Relaxed structures from a DFT study of a Ga dangling bond (backed by three As) near the interface of Al2O3 on In0.5Ga0.5As(110)

They can include metastable forms and reference structures, such as a clean host or a free molecule. Learned potentials proposed many of the starting structures, and made any amorphous part.

A periodic cell (Al120As108Ga60H7In48O180, charge -1), relaxed in HSE06:
523
Lattice="11.849 12.4576 0 -11.849 12.4576 0 0.4713 -0.3127 30.4117" pbc="T T T"
As 1.639 4.11 0.166
As 1.624 8.211 0.206
As -4.484 8.254 0.184
As 7.361 8.254 0.185
As 1.638 16.565 0.169
As 1.627 20.666 0.203
As -10.221 12.412 0.321
As 1.622 12.408 0.33
As -4.032 16.594 0.437
As 7.819 16.594 0.44
Ga 3.09 6.167 0.501
Ga 3.091 18.621 0.503
Ga -2.766 14.362 0.644
Ga 9.082 14.362 0.645
Ga -2.941 6.45 0.663
Ga -2.899 10.025 0.718
Ga 8.945 10.026 0.721
Ga -2.945 18.908 0.664
Ga -9.118 10.273 0.845
As -4.093 12.275 0.832
As 7.753 12.276 0.836
Ga 2.726 10.274 0.858
Ga -9.105 14.53 0.887
Ga 2.74 14.525 0.891
H -3.276 12.289 2.11
H 8.571 12.29 2.113
In 0.223 4.107 2.376
In 0.223 16.565 2.379
In 0.274 20.655 2.449
In -5.783 8.187 2.473
In 0.275 8.197 2.455
In 6.064 8.187 2.475
In -11.682 12.334 2.505
In 0.168 12.333 2.516
In -5.733 16.596 2.502
In 6.116 16.594 2.504
As -1.359 2.008 2.639
As 4.441 6.141 2.589
As -1.407 6.178 2.567
As -7.437 10.23 2.63
As -1.401 10.218 2.647
As 4.41 10.229 2.639
As -7.387 14.545 2.629
As -1.359 14.465 2.639
As 4.46 14.545 2.633
As -1.409 18.636 2.565
As 4.444 18.598 2.59
As -1.401 22.677 2.644
In -6.001 12.369 2.7
In 5.845 12.369 2.704
As 1.688 4.078 4.592
Ga -2.819 6.145 4.641
As -4.226 8.2 4.599
As 1.734 8.18 4.635
As 7.622 8.201 4.598
As -10.129 12.357 4.635
As 1.72 12.357 4.645
As -4.193 16.521 4.622
As 1.689 16.536 4.593
As 7.656 16.52 4.625
Ga -2.82 18.603 4.638
As 1.735 20.637 4.628
Ga 3.124 6.112 4.668
Ga -8.78 10.265 4.718
Ga -2.859 10.27 4.665
Ga 3.069 10.265 4.729
Ga 8.989 10.271 4.662
As -4.254 12.359 4.677
As 7.594 12.358 4.68
Ga -2.85 14.433 4.658
Ga 8.999 14.432 4.66
Ga -8.787 14.468 4.701
Ga 3.063 14.468 4.707
Ga 3.126 18.569 4.668
As -1.49 1.96 6.734
In 0.103 4.042 6.683
As -1.487 6.12 6.725
As 4.453 6.107 6.739
In -5.802 8.184 6.706
In 0.106 8.194 6.686
In 6.045 8.185 6.705
As -1.486 10.278 6.717
In 0.118 12.349 6.72
As -1.487 14.417 6.73
In -5.794 16.498 6.715
In 0.104 16.5 6.684
In 6.057 16.496 6.72
As -1.486 18.577 6.72
As 4.456 18.564 6.739
In 0.104 20.652 6.675
As -1.487 22.736 6.713
In 0.115 24.809 6.708
As -7.391 10.268 6.757
As 4.455 10.268 6.769
In -5.812 12.358 6.787
In 6.035 12.356 6.791
As -7.412 14.434 6.762
As 4.437 14.433 6.768
As 1.665 4.031 8.791
Ga -2.848 6.103 8.811
Ga 3.048 6.102 8.78
As -4.212 8.182 8.789
As 1.683 8.184 8.774
As 7.633 8.183 8.788
Ga -8.789 10.254 8.809
Ga -2.85 10.264 8.79
Ga 3.065 10.253 8.831
Ga 8.994 10.265 8.784
As -10.161 12.333 8.801
As 1.688 12.33 8.814
Ga -8.808 14.421 8.826
Ga -2.843 14.408 8.822
Ga 3.042 14.415 8.835
Ga 9.002 14.406 8.828
As -4.214 16.48 8.803
As 1.669 16.486 8.792
As 7.634 16.48 8.812
Ga -2.852 18.562 8.803
Ga 3.05 18.557 8.78
As 1.685 20.64 8.759
As -4.221 12.341 8.853
As 7.625 12.341 8.858
As 4.442 6.091 10.811
As 4.446 18.544 10.813
In 0.095 20.64 10.843
As -1.513 22.715 10.85
As -1.51 1.937 10.922
In 0.095 4.007 10.906
As -1.494 6.094 10.891
In -5.817 8.161 10.867
In 0.105 8.183 10.872
In 6.024 8.17 10.865
As -7.398 10.245 10.855
As 4.439 10.245 10.889
As -1.508 10.256 10.856
In -5.843 12.346 10.923
In 0.117 12.32 10.921
In 6.002 12.337 10.931
In 11.953 12.325 10.896
As -7.446 14.404 10.899
As -1.501 14.39 10.91
As 4.399 14.397 10.91
In 6.013 16.449 10.88
In -5.835 16.461 10.87
In 0.099 16.462 10.904
As -1.493 18.547 10.881
Ga -2.922 6.045 12.935
Ga 3.09 6.095 12.868
As 1.731 8.175 12.913
Ga -8.715 10.231 12.948
Ga -2.963 10.274 12.868
Ga 8.869 10.277 12.856
Ga -2.928 18.513 12.918
Ga 3.091 18.539 12.867
As 1.73 20.623 12.883
As 1.733 4.016 12.957
As -4.266 8.14 12.968
As 7.578 8.143 12.963
Ga 3.155 10.233 13.026
As -10.113 12.287 12.957
As -4.324 12.341 13.042
As 1.735 12.28 12.988
Ga -8.768 14.384 13.014
Ga -2.897 14.373 12.985
Ga 3.085 14.368 13.035
Ga 8.937 14.366 13.002
As -4.292 16.447 12.981
As 7.551 16.445 12.994
As 1.737 16.464 12.957
As 7.509 12.339 13.058
In -0.042 20.619 14.802
As -1.595 22.679 14.84
In -0.007 8.173 14.868
As -1.583 10.223 14.852
In 11.868 12.252 14.928
As -1.514 18.481 14.938
As -1.396 1.947 14.984
In 0.156 4.021 15.045
As -1.511 6.04 14.95
As 4.346 6.1 14.975
As -7.347 10.247 15.037
In 0.059 12.235 15.004
As -1.383 14.386 14.96
In 0.157 16.466 15.039
As 4.344 18.532 14.983
In -5.854 8.108 15.072
In 5.985 8.154 15.068
As -7.411 14.377 15.137
In -5.894 16.485 15.088
In 5.973 16.457 15.119
As 4.437 10.233 15.16
As 4.435 14.37 15.162
In 6.14 12.301 15.372
In -5.673 12.355 15.354
Ga 2.525 6.319 16.667
Ga 2.532 18.78 16.67
Ga -9.083 9.929 16.758
Ga -2.903 10.231 16.927
Ga 8.946 10.238 16.93
As -3.984 16.284 16.937
Ga -2.857 6 17.023
As 1.764 12.144 16.973
As -10.159 12.209 16.96
Ga -9.039 14.409 17.012
Ga 2.794 14.36 17.035
As 7.885 16.269 16.971
Ga -2.87 18.47 17.005
As 1.061 8.159 17.143
As 1.069 20.657 17.071
As -4.276 8.049 17.191
As 7.581 8.056 17.182
Ga 3.006 9.786 17.248
Ga -2.355 14.249 17.225
As 1.467 4.125 17.316
Ga 9.55 14.225 17.292
As 1.452 16.591 17.327
As -4.041 12.398 17.439
As 7.814 12.399 17.435
O 3.556 6.624 18.234
H -8.353 9.493 18.207
H -4.753 16.345 18.237
O -1.498 9.975 18.295
H 7.108 16.344 18.268
O 3.535 19.12 18.26
O -1.483 22.454 18.294
O -1.162 15.229 18.433
O -1.113 2.821 18.459
O -1.909 5.538 18.848
O -1.911 17.986 18.822
O -8.439 13.93 18.906
O 3.408 13.928 18.918
O 10.496 12.94 19.02
Al -0.59 16.827 19.012
Al -0.544 4.429 19.085
O -1.371 12.897 19.054
O -6.863 16.568 19.122
O 4.97 16.583 19.119
Al -0.824 11.321 19.204
Al 11.016 11.351 19.209
Al 3.845 8.041 19.292
Al -9.729 12.615 19.306
Al 2.116 12.592 19.315
Al 3.838 5.383 19.406
Al 3.805 17.835 19.403
Al 3.854 20.465 19.377
Al -4.793 8.484 19.636
Al 7.066 8.484 19.629
O -6.595 9.106 19.599
O 5.283 9.1 19.581
Al -2.096 9.117 19.742
O -3.777 9.905 19.694
O 8.086 9.906 19.694
Al -2.084 21.591 19.739
O 0.815 11.166 19.775
O 0.817 23.663 19.769
Al -0.692 1.829 19.948
O -3.082 7.685 19.875
Al -0.698 14.253 19.934
O -3.052 20.147 19.862
Al -7.833 15.206 19.971
Al 4.013 15.203 19.976
O -5.552 11.616 20.092
O 6.291 11.617 20.09
O 2.805 4.164 20.219
Al -2.859 6.052 20.25
O -8.6 11.288 20.218
O 2.794 16.61 20.221
Al -2.843 18.512 20.238
O 1.111 1.39 20.26
O 2.283 8.339 20.328
O 3.242 11.314 20.281
O 1.103 13.833 20.259
O 2.298 20.861 20.312
O 0.675 5.7 20.407
O 4.572 6.669 20.383
Al -6.941 10.648 20.395
Al 4.897 10.637 20.361
O -5.905 14.812 20.442
O 5.935 14.815 20.419
Al -5.609 16.532 20.38
Al 6.226 16.534 20.373
O 0.737 18.222 20.444
O 4.546 19.106 20.417
O -4.512 5.428 20.521
Al 1.949 10.085 20.51
O -4.49 17.877 20.51
Al 1.926 22.586 20.539
O -0.919 3.608 20.731
O -0.578 8.535 20.695
O -0.898 16.074 20.692
O -0.551 21.03 20.692
O -1.758 10.747 20.774
O 10.098 10.775 20.768
Al -3.721 11.236 20.765
Al 8.103 11.244 20.756
Al -5.513 13.185 20.773
Al 6.326 13.19 20.762
Al 0.794 7.401 20.859
Al 0.82 19.9 20.9
O -3.784 13.025 21.117
O 8.058 13.034 21.106
O -5.118 7.99 21.415
O 6.76 7.986 21.412
Al 1.666 4.655 21.474
Al 5.894 6.417 21.542
Al 1.669 17.124 21.479
Al -5.954 6.402 21.559
O -1.167 13.684 21.686
O 10.678 13.667 21.681
O -8.3 14.642 21.652
O 3.548 14.648 21.663
Al 1.86 1.823 21.783
Al 1.858 14.282 21.775
O -2.021 5.954 21.864
O 5.396 17.046 21.868
O -6.446 17.057 21.86
O -1.996 18.417 21.851
Al -0.63 9.966 21.968
Al -0.645 22.439 21.976
O 1.221 9.976 22.139
O 5.008 10.224 22.132
O -6.597 12.907 22.083
O 5.258 12.92 22.084
Al -1.624 4.23 22.231
O -6.849 10.229 22.154
Al -2.816 13.908 22.232
Al 9.028 13.902 22.231
Al -1.596 16.69 22.206
O 1.217 22.453 22.156
O -4.08 10.53 22.405
O 7.773 10.534 22.398
O 1.15 3.238 22.506
O 1.145 15.698 22.501
Al -5.368 9.287 22.569
Al 6.485 9.288 22.555
O -3.072 15.642 22.601
O 8.761 15.631 22.613
O 2.621 5.478 22.704
O 0.577 7.095 22.694
O 2.619 17.936 22.725
O 0.589 19.6 22.726
Al -1.205 7.187 22.978
Al -0.363 12.909 23.046
Al 11.482 12.909 23.049
O -10.422 12.996 22.95
O 1.429 13.002 22.953
Al -7.026 14.475 22.968
Al 4.821 14.473 22.981
Al -1.202 19.649 22.984
O 5.167 6.661 23.125
O 5.172 19.11 23.142
O -1.399 8.914 23.194
Al 4.776 11.651 23.241
O -1.414 21.376 23.189
Al 4.319 5.084 23.305
O -0.784 11.273 23.291
O 11.061 11.274 23.302
Al -7.072 11.659 23.268
Al 4.317 17.536 23.317
O -0.704 4.409 23.71
Al 1.975 9.706 23.705
O -2.892 12.937 23.713
O 8.951 12.933 23.713
O -0.695 16.878 23.701
Al 1.97 22.163 23.722
O 2.891 8.223 23.845
Al 1.964 6.662 23.893
O -5.378 14.489 23.864
O 6.459 14.476 23.884
Al 1.97 19.125 23.913
O 2.9 20.688 23.852
Al -3.874 11.43 23.951
Al 7.966 11.427 23.95
O -7.558 15.921 24.015
O 4.29 15.921 24.029
O -8.656 10.963 24.137
O 3.206 10.95 24.127
O -7.748 13.249 24.15
Al -4.214 15.813 24.093
Al 7.619 15.796 24.108
O -5.693 8.761 24.197
O 6.158 8.761 24.184
O 6.269 11.738 24.201
O -5.57 11.755 24.212
O 4.102 13.24 24.154
Al 0.482 3.025 24.281
Al 0.485 15.488 24.276
O -0.655 1.592 24.356
Al 4.532 7.69 24.388
O -0.65 14.052 24.354
Al 4.536 20.144 24.403
Al -9.487 13.04 24.475
Al 2.362 13.053 24.474
O -1.712 6.734 24.604
Al -1.112 10.078 24.593
O -4.901 17.25 24.648
O -1.711 19.196 24.606
Al -1.122 22.532 24.599
O 6.946 17.244 24.655
O 2.074 2.263 24.942
O 3.614 6.059 24.89
O 0.716 9.734 24.912
O 2.075 14.73 24.948
O 3.612 18.522 24.905
O 0.706 22.183 24.92
O -2.964 10.327 24.958
O 8.879 10.323 24.958
Al -0.599 5.366 25.242
Al -5.781 13.232 25.235
Al -2.313 13.785 25.217
Al 9.527 13.777 25.22
Al -0.6 17.827 25.243
Al 6.032 13.196 25.25
O -3.004 15.419 25.341
O 8.838 15.411 25.349
O 0.92 6.427 25.378
O 0.919 18.887 25.39
Al -8.142 15.274 25.542
Al 3.706 15.281 25.556
O 0.258 3.87 25.84
O 0.254 16.33 25.838
Al -5.284 8.523 25.91
Al 6.563 8.526 25.897
Al -8.537 11.053 25.981
Al 3.323 11.055 25.964
O -9.79 12.298 26.041
O 2.068 12.3 26.035
O -4.103 12.994 25.953
O 7.73 12.977 25.955
O -4.309 7.03 26.075
Al -2.559 7.052 26.137
O -7.016 8.191 26.128
O 4.83 8.197 26.112
O -4.311 19.491 26.071
Al -2.562 19.512 26.138
O -6.931 11.437 26.316
O 4.924 11.471 26.314
O -6.818 14.289 26.317
O 5.019 14.288 26.33
Al -4.986 17.793 26.282
Al 6.863 17.79 26.288
O -1.061 10.334 26.374
O -1.069 22.793 26.378
Al 3.795 5.641 26.617
Al 3.795 18.102 26.632
O 3.009 4.013 26.711
O -1.631 5.673 26.743
O 3.005 16.476 26.722
O -1.635 18.131 26.743
O 2.53 9.739 26.823
Al 0.668 9.97 26.764
Al -2.85 10.12 26.777
Al 8.99 10.122 26.779
O 2.521 22.19 26.833
Al 0.658 22.425 26.773
O -4.694 9.835 26.925
O 7.147 9.837 26.918
O -1.739 13.912 26.867
O 10.107 13.904 26.869
O 5.382 5.463 27.063
Al 1.197 6.84 27.125
Al -2.852 15.53 27.148
O 5.383 17.918 27.071
Al 1.194 19.299 27.137
Al 1.339 3.692 27.227
Al 8.995 15.528 27.152
Al 1.333 16.152 27.227
O -2.383 8.388 27.267
O -2.391 20.847 27.271
O 2.912 6.988 27.418
O 2.91 19.447 27.431
Al 3.751 8.591 27.499
O -4.112 16.779 27.477
O 7.739 16.779 27.483
Al 3.75 21.049 27.512
O 0.318 8.296 27.576
O 0.309 20.753 27.583
Al -6.087 10.74 27.686
Al 5.76 10.747 27.682
Al -3.92 12.822 27.713
Al 7.922 12.82 27.714
O 0.954 2.005 27.811
Al -10.082 12.809 27.811
Al 1.769 12.811 27.802
O 0.954 14.464 27.808
O 0.763 5.29 27.934
O 0.511 11.49 27.949
O 0.758 17.747 27.939
O -2.762 11.496 27.962
O 9.08 11.494 27.967
O 0.506 23.946 27.954
Al -6.88 13.682 28.061
Al 4.964 13.684 28.072
Al -0.752 1.882 28.236
O -8.451 13.038 28.248
Al -0.752 14.342 28.238
O -1.435 3.532 28.306
Al -0.973 5.231 28.329
O -5.556 12.35 28.274
O 6.288 12.351 28.285
O 3.393 13.04 28.263
O -3.784 14.465 28.27
O 8.062 14.463 28.272
O -1.437 15.991 28.308
Al -0.978 17.69 28.33
O -7.09 9.581 28.491
O 4.757 9.584 28.475
Al -1.172 8.268 28.604
Al -1.182 20.726 28.609
Al -1.114 11.501 28.769
Al 10.727 11.501 28.771
Al -4.883 15.786 28.845
Al 6.966 15.785 28.85
O -6.401 15.037 29.001
O 5.448 15.038 29.011
O -1.327 6.619 29.335
O -1.334 19.077 29.337
O -1.264 9.829 29.471
O -1.144 13.187 29.49
O 10.702 13.188 29.492
O -1.27 22.287 29.475
H 4.631 5.86 29.758
H 4.632 18.314 29.76
